Relaxed crystal structures

SnV2O5 (C2/c), relaxed in r2SCAN+U:
{"group": "C2/c", "cell": {"a": 10.161, "b": 5.32, "c": 7.131, "beta": 111.53}, "sites": [["Sn", "4a", 0, 0, 0], ["V", "8f", 0.1301, 0.505, 0.22], ["O", "8f", 0.0774, 0.6535, 0.4433], ["O", "8f", 0.1921, 0.1517, 0.6649], ["O", "4e", 0, 0.1998, 0.25]]}

VO2 (P42/mnm), relaxed in r2SCAN+U:
{"group": "P4_2/mnm", "cell": {"a": 4.545, "c": 2.855}, "sites": [["V", "2a", 0, 0, 0], ["O", "4f", 0.3032, 0.3032, 0]]}

V3O4 (I41/amd), relaxed in r2SCAN+U:
{"group": "I4_1/amd", "origin": 2, "cell": {"a": 5.902, "c": 8.662}, "sites": [["V", "4a", 0, 0.75, 0.125], ["V", "8d", 0, 0, 0.5], ["O", "16h", 0, 0.0082, 0.2579]]}

V3O4 (P2), relaxed in r2SCAN+U:
{"group": "P2", "cell": {"a": 5.876, "b": 5.892, "c": 8.561, "beta": 90.05}, "sites": [["V", "1a", 0, 0, 0], ["V", "1a", 0, 0.4875, 0], ["V", "1b", 0, 0.007, 0.5], ["V", "1b", 0, 0.4982, 0.5], ["V", "1c", 0.5, 0.4774, 0], ["V", "1d", 0.5, 0.0191, 0.5], ["V", "2e", 0.2559, 0.7552, 0.7511], ["V", "2e", 0.27, 0.7515, 0.2491], ["V", "2e", 0.2762, 0.2464, 0.2501], ["O", "2e", 0.021, 0.9879, 0.2529], ["O", "2e", 0.0223, 0.5112, 0.2519], ["O", "2e", 0.2301, 0.252, 0.479], ["O", "2e", 0.2365, 0.7622, 0.499], ["O", "2e", 0.2417, 0.2541, 0.0229], ["O", "2e", 0.2427, 0.7274, 0.0012], ["O", "2e", 0.4978, 0.0014, 0.2611], ["O", "2e", 0.4979, 0.5084, 0.7717]]}
